Relaxed structures: Pnma SrNbO3(100) on F-43m GaAs(110)

1 cell of SrNbO3(100) on 2 of GaAs(110), with [001] along [001]; the film is strained by −0.6% and −0.8% in the plane and +0.7% along its normal. The learned potential PET-MAD placed the film on the substrate, for up to three pairs of terminations. DFT then relaxed up to 6 Å on each side of the interface, with the rest of the substrate held and the rest of the film rigid, and the same atoms of each slab alone.

The interface (24 As, 24 Ga, 10 Nb, 30 O and 10 Sr atoms), relaxed in r2SCAN+rVV10:
98
Lattice="0 5.6497 0 -7.9899 0 0 0 0 51.2" pbc="T T F"
As -4.003 1.229 6.571
As -0.008 1.229 6.571
Ga -6 2.421 7.241
Ga -2.005 2.421 7.241
Ga -3.996 0.015 8.725
Ga -0.001 0.015 8.725
As -5.995 4.246 8.825
As -2 4.246 8.825
As -3.996 1.387 10.791
As -0.001 1.387 10.791
Ga -5.992 2.811 10.822
Ga -1.998 2.811 10.822
Ga -3.995 0 12.804
Ga 0 0 12.804
As -5.992 4.237 12.804
As -1.998 4.237 12.804
As -3.995 1.412 14.802
As 0 1.412 14.802
Ga -5.992 2.825 14.802
Ga -1.998 2.825 14.802
Ga -3.995 0 16.799
Ga 0 0 16.799
As -5.992 4.237 16.799
As -1.998 4.237 16.799
As -3.995 1.412 18.796
As 0 1.412 18.796
Ga -5.992 2.825 18.796
Ga -1.998 2.825 18.796
Ga -3.995 0 20.794
Ga 0 0 20.794
As -5.992 4.237 20.794
As -1.998 4.237 20.794
As -3.995 1.412 22.791
As 0 1.412 22.791
Ga -5.992 2.825 22.791
Ga -1.998 2.825 22.791
As -5.967 4.278 24.737
As -2.018 4.28 24.735
Ga -3.992 0.076 24.847
Ga -7.987 5.642 24.813
Ga -5.898 2.911 26.715
Ga -2.089 2.914 26.713
As -7.989 1.399 26.813
As -3.991 1.29 26.979
Ga -6.3 0.808 28.74
Ga -1.711 0.812 28.729
As -6.192 4.029 28.817
As -1.789 4.03 28.817
O -3.993 2.458 30.914
Nb -6.029 2.62 30.877
Nb -1.947 2.62 30.877
Sr -3.992 5.43 30.892
O -7.988 2.472 31.117
O -5.902 4 32.279
O -2.086 3.999 32.279
O -5.839 1.196 32.412
O -2.146 1.195 32.408
Sr -7.986 2.547 33.628
Sr -3.991 2.58 33.661
Nb -5.996 5.391 33.696
Nb -1.99 5.391 33.695
O -3.992 5.238 33.846
O -7.988 5.49 33.771
O -6.146 3.876 35.054
O -1.838 3.88 35.055
O -5.906 1.044 35.25
O -2.078 1.047 35.245
Nb -5.989 2.557 36.548
Nb -1.994 2.558 36.548
O -3.992 2.773 36.521
Sr -0.001 5.372 36.477
O -7.988 2.347 36.575
Sr -3.99 5.391 36.621
O -6.143 4.093 37.855
O -1.849 4.091 37.858
O -5.831 1.272 38.101
O -2.15 1.265 38.094
O -3.994 5.145 39.238
Sr 0.001 2.597 39.332
Nb -5.961 5.385 39.404
Nb -2.024 5.385 39.405
Sr -3.993 2.545 39.49
O -7.988 5.599 39.498
O -6.077 3.769 40.62
O -1.907 3.773 40.625
O -5.664 0.976 40.954
O -2.324 0.98 40.952
O 0.001 2.32 41.961
Sr -0.004 5.434 42.215
Nb -5.976 2.561 42.275
Nb -2.021 2.562 42.278
O -3.996 2.849 42.281
Sr -4.001 5.462 42.83
O -6.351 4.003 43.452
O -1.64 4.001 43.454
O -6.147 1.256 43.652
O -1.841 1.254 43.651
Sr 0 2.583 44.659

The strained slab of Pnma SrNbO3(100) alone (10 Nb, 30 O and 10 Sr atoms), relaxed in r2SCAN+rVV10:
50
Lattice="0 5.6497 0 -7.9899 0 0 0 0 26.88" pbc="T T F"
Sr -3.987 0.552 6.623
O -3.987 3.151 6.848
O -7.982 3.017 7.041
Nb -6.043 3.246 7.104
Nb -1.932 3.246 7.103
O -6.045 5.119 7.061
O -1.929 5.119 7.06
O -5.834 1.66 8.255
O -2.141 1.66 8.253
O -3.987 5.319 9.132
Nb -6.009 5.367 9.124
Nb -1.965 5.367 9.123
O -7.982 5.48 9.29
Sr -7.982 2.43 9.515
Sr -3.987 2.628 9.584
O -6.084 3.884 10.613
O -1.89 3.886 10.614
O -5.89 0.95 10.899
O -2.084 0.951 10.896
Nb -5.984 2.55 12.138
Nb -1.989 2.551 12.138
O -3.987 2.766 12.111
Sr -7.986 5.364 12.067
O -7.983 2.34 12.165
Sr -3.985 5.384 12.211
O -6.138 4.086 13.445
O -1.844 4.084 13.448
O -5.826 1.264 13.691
O -2.145 1.258 13.684
O -3.989 5.138 14.828
Sr -7.984 2.589 14.922
Nb -5.956 5.378 14.994
Nb -2.019 5.378 14.995
Sr -3.988 2.538 15.08
O -7.983 5.592 15.088
O -6.072 3.762 16.21
O -1.902 3.766 16.215
O -5.66 0.969 16.544
O -2.319 0.973 16.542
O -7.984 2.313 17.551
Sr 0.001 5.427 17.805
Nb -5.971 2.554 17.866
Nb -2.016 2.554 17.868
O -3.991 2.842 17.872
Sr -3.996 5.455 18.42
O -6.347 3.996 19.042
O -1.635 3.994 19.044
O -6.142 1.249 19.242
O -1.836 1.247 19.242
Sr -7.985 2.576 20.249

The interface (24 As, 24 Ga, 10 Nb, 30 O and 10 Sr atoms), relaxed in r2SCAN+rVV10:
98
Lattice="0 5.6497 0 -7.9899 0 0 0 0 50.4" pbc="T T F"
As -4.003 1.229 6.594
As -0.008 1.229 6.594
Ga -6 2.421 7.263
Ga -2.005 2.421 7.263
Ga -3.996 0.015 8.747
Ga -0.001 0.015 8.747
As -5.995 4.246 8.847
As -2 4.246 8.847
As -3.996 1.387 10.813
As -0.001 1.387 10.813
Ga -5.992 2.811 10.845
Ga -1.998 2.811 10.845
Ga -3.995 0 12.827
Ga 0 0 12.827
As -5.992 4.237 12.827
As -1.998 4.237 12.827
As -3.995 1.412 14.824
As 0 1.412 14.824
Ga -5.992 2.825 14.824
Ga -1.998 2.825 14.824
Ga -3.995 0 16.822
Ga 0 0 16.822
As -5.992 4.237 16.822
As -1.998 4.237 16.822
As -3.995 1.412 18.819
As 0 1.412 18.819
Ga -5.992 2.825 18.819
Ga -1.998 2.825 18.819
Ga -3.995 0 20.817
Ga 0 0 20.817
As -5.992 4.237 20.817
As -1.998 4.237 20.817
As -3.995 1.412 22.814
As 0 1.412 22.814
Ga -5.992 2.825 22.814
Ga -1.998 2.825 22.814
As -5.98 4.233 24.824
As -1.984 4.24 24.816
Ga -7.973 5.645 24.796
Ga -3.985 5.645 24.798
As -7.982 1.435 26.769
As -3.99 1.439 26.77
Ga -5.982 2.845 26.847
Ga -1.984 2.837 26.824
Ga -7.835 5.587 28.654
Ga -3.803 5.593 28.652
As -5.964 4.109 28.932
As -1.968 4.083 28.907
O -7.469 0.993 30.235
O -3.355 0.972 30.24
Nb -7.146 2.567 31.358
Nb -3.126 2.564 31.362
O -5.181 2.542 31.551
O -1.18 2.766 31.602
Sr -1.24 5.474 31.595
Sr -5.233 5.551 31.566
O -7.095 4.174 32.627
O -3.304 4.181 32.611
O -7.253 1.366 32.962
O -3.106 1.375 32.971
Sr -5.168 2.638 34.159
O -1.193 5.255 34.211
Nb -7.191 5.447 34.238
Nb -3.185 5.448 34.238
Sr -1.168 2.621 34.272
O -5.187 5.586 34.264
O -7.049 3.894 35.533
O -3.322 3.893 35.532
O -7.336 1.078 35.769
O -3.026 1.071 35.776
Sr -5.177 5.425 37.008
O -5.181 2.395 37.097
Nb -7.178 2.608 37.081
Nb -3.184 2.61 37.081
O -1.188 2.819 37.063
Sr -1.186 5.444 37.152
O -7.019 4.138 38.394
O -3.338 4.146 38.389
O -7.332 1.319 38.629
O -3.036 1.322 38.633
Sr -5.183 2.595 39.815
O -1.186 5.234 39.904
Nb -7.183 5.434 39.954
Nb -3.178 5.433 39.956
O -5.182 5.637 39.978
Sr -1.189 2.576 40.054
O -7.03 3.765 41.093
O -3.328 3.762 41.09
O -7.322 1.01 41.553
O -3.045 1.008 41.552
O -1.185 2.748 42.724
Sr -5.187 5.531 42.724
O -5.183 2.389 42.839
Nb -7.165 2.799 42.809
Nb -3.207 2.794 42.812
Sr -1.196 5.568 43.019
O -7.112 4.338 43.815
O -3.256 4.333 43.813

The strained slab of Pnma SrNbO3(100) alone (10 Nb, 30 O and 10 Sr atoms), relaxed in r2SCAN+rVV10:
50
Lattice="0 5.6497 0 -7.9899 0 0 0 0 26.88" pbc="T T F"
O -7.205 0.92 6.758
O -3.137 0.921 6.759
Sr -5.17 5.389 7.649
Nb -7.181 2.476 7.747
Nb -3.159 2.477 7.748
O -5.171 2.647 7.76
O -1.176 2.818 7.753
Sr -1.176 5.38 7.784
O -7.065 4.24 8.976
O -3.277 4.24 8.976
O -7.261 1.507 9.445
O -3.084 1.508 9.447
Sr -5.172 2.686 10.516
O -1.177 5.303 10.514
Nb -7.171 5.486 10.571
Nb -3.171 5.486 10.572
O -5.171 5.639 10.588
Sr -1.176 2.671 10.695
O -7.041 3.936 11.894
O -3.303 3.932 11.892
O -7.326 1.106 12.134
O -3.016 1.099 12.141
Nb -7.168 2.636 13.446
Nb -3.174 2.638 13.446
O -1.178 2.847 13.428
Sr -5.167 5.452 13.373
O -5.171 2.422 13.462
Sr -1.176 5.472 13.517
O -7.009 4.165 14.759
O -3.328 4.174 14.753
O -7.322 1.347 14.994
O -3.026 1.35 14.998
Sr -5.173 2.622 16.18
O -5.172 0.015 16.343
O -1.176 5.261 16.269
Nb -7.173 5.462 16.319
Nb -3.168 5.461 16.321
Sr -1.179 2.604 16.419
O -7.02 3.792 17.458
O -3.318 3.789 17.455
O -7.312 1.038 17.918
O -3.035 1.035 17.917
O -1.175 2.776 19.089
Sr -5.177 5.558 19.089
O -5.173 2.417 19.204
Nb -7.155 2.826 19.174
Nb -3.197 2.822 19.177
Sr -1.186 5.596 19.384
O -7.102 4.365 20.18
O -3.246 4.36 20.178

The interface (24 As, 24 Ga, 10 Nb, 30 O and 10 Sr atoms), relaxed in r2SCAN+rVV10:
98
Lattice="0 5.6497 0 -7.9899 0 0 0 0 51.2" pbc="T T F"
As -4.003 1.229 6.634
As -0.008 1.229 6.634
Ga -6 2.421 7.303
Ga -2.005 2.421 7.303
Ga -3.996 0.015 8.787
Ga -0.001 0.015 8.787
As -5.995 4.246 8.887
As -2 4.246 8.887
As -3.996 1.387 10.853
As -0.001 1.387 10.853
Ga -5.992 2.811 10.884
Ga -1.998 2.811 10.884
Ga -3.995 0 12.866
Ga 0 0 12.866
As -5.992 4.237 12.866
As -1.998 4.237 12.866
As -3.995 1.412 14.864
As 0 1.412 14.864
Ga -5.992 2.825 14.864
Ga -1.998 2.825 14.864
Ga -3.995 0 16.861
Ga 0 0 16.861
As -5.992 4.237 16.861
As -1.998 4.237 16.861
As -3.995 1.412 18.859
As 0 1.412 18.859
Ga -5.992 2.825 18.859
Ga -1.998 2.825 18.859
Ga -3.995 0 20.856
Ga 0 0 20.856
As -5.992 4.237 20.856
As -1.998 4.237 20.856
As -3.995 1.412 22.854
As 0 1.412 22.854
Ga -5.992 2.825 22.854
Ga -1.998 2.825 22.854
Ga -7.987 5.636 24.838
Ga -3.998 5.636 24.838
As -5.992 4.211 24.898
As -1.998 4.232 24.865
As -3.973 1.396 26.85
As -0.022 1.396 26.85
Ga -5.993 2.797 26.929
Ga -1.997 2.905 26.918
Ga -7.947 5.08 28.224
Ga -4.039 5.082 28.225
As -5.993 4.003 29.092
As -1.999 4.129 29.106
Sr -2.002 1.4 30.728
O -3.833 0.035 31.987
O -0.17 0.034 31.988
O -3.683 2.811 32.16
O -0.32 2.81 32.158
Sr -5.996 4.159 32.276
Nb -7.979 1.363 33.278
Nb -4.013 1.362 33.279
O -5.996 1.607 33.309
Sr -2.001 4.264 33.275
O -2.002 1.169 33.65
O -7.737 5.437 34.714
O -4.257 5.434 34.712
O -3.929 2.539 35.026
O -0.075 2.543 35.021
Sr -5.998 1.321 36.078
Nb -7.963 4.158 36.149
Nb -4.031 4.157 36.149
O -2.002 4.354 36.094
Sr -2 1.345 36.222
O -5.996 3.919 36.366
O -7.847 0.037 37.504
O -4.152 0.039 37.501
O -3.839 2.868 37.746
O -0.159 2.861 37.74
O -2.001 1.12 39.034
Sr -5.99 4.164 38.979
Nb -3.997 1.329 39.052
Nb -0.001 1.331 39.052
O -5.994 1.544 39.068
Sr -1.999 4.145 39.123
O -7.875 5.39 40.294
O -4.112 5.387 40.292
O -3.898 2.659 40.577
O -0.103 2.662 40.576
Sr -5.997 1.403 41.592
Sr -2.001 1.228 41.659
O -1.999 4.304 41.869
O -5.994 4.091 42.059
Nb -3.973 4.154 42.073
Nb -0.023 4.155 42.072
O -7.837 0.452 42.926
O -4.155 0.453 42.922
Nb -3.937 2.059 44.067
Nb -0.075 2.056 44.069
O -2 1.72 44.196
O -3.917 3.929 44.169
O -0.074 3.927 44.167
O -5.991 1.928 44.359
Sr -5.993 5.009 44.56

The strained slab of Pnma SrNbO3(100) alone (10 Nb, 30 O and 10 Sr atoms), relaxed in r2SCAN+rVV10:
50
Lattice="0 5.6497 0 -7.9899 0 0 0 0 26.88" pbc="T T F"
Sr -2 1.435 6.597
O -3.815 0.071 7.649
O -0.185 0.07 7.649
O -3.651 2.835 7.848
O -0.35 2.835 7.846
Sr -5.996 4.261 8.441
Nb -7.975 1.378 8.999
Nb -4.015 1.377 9
O -5.995 1.635 8.988
Sr -1.999 4.27 9.056
O -2 1.174 9.344
O -7.685 5.433 10.347
O -4.305 5.431 10.346
O -3.932 2.568 10.697
O -0.067 2.572 10.693
Sr -5.996 1.35 11.791
O -2 4.404 11.776
Sr -1.999 1.387 11.939
Nb -7.961 4.186 11.869
Nb -4.029 4.186 11.869
O -5.994 3.952 12.048
O -7.845 0.072 13.193
O -4.15 0.074 13.19
O -3.837 2.902 13.436
O -0.157 2.896 13.429
O -1.998 1.155 14.723
Nb -7.989 1.366 14.741
Nb -3.995 1.364 14.742
Sr -5.987 4.199 14.668
O -5.991 1.579 14.757
Sr -1.997 4.179 14.812
O -7.873 5.425 15.984
O -4.109 5.421 15.982
O -3.896 2.694 16.267
O -0.101 2.696 16.265
Sr -1.999 1.263 17.349
Sr -5.995 1.437 17.281
O -1.997 4.338 17.558
O -5.992 4.126 17.748
Nb -3.971 4.188 17.762
Nb -0.021 4.189 17.761
O -7.835 0.486 18.615
O -4.152 0.488 18.612
Nb -3.935 2.094 19.756
Nb -0.072 2.091 19.758
O -1.998 1.755 19.885
O -3.915 3.963 19.859
O -0.071 3.961 19.857
O -5.989 1.962 20.048
Sr -5.991 5.043 20.25
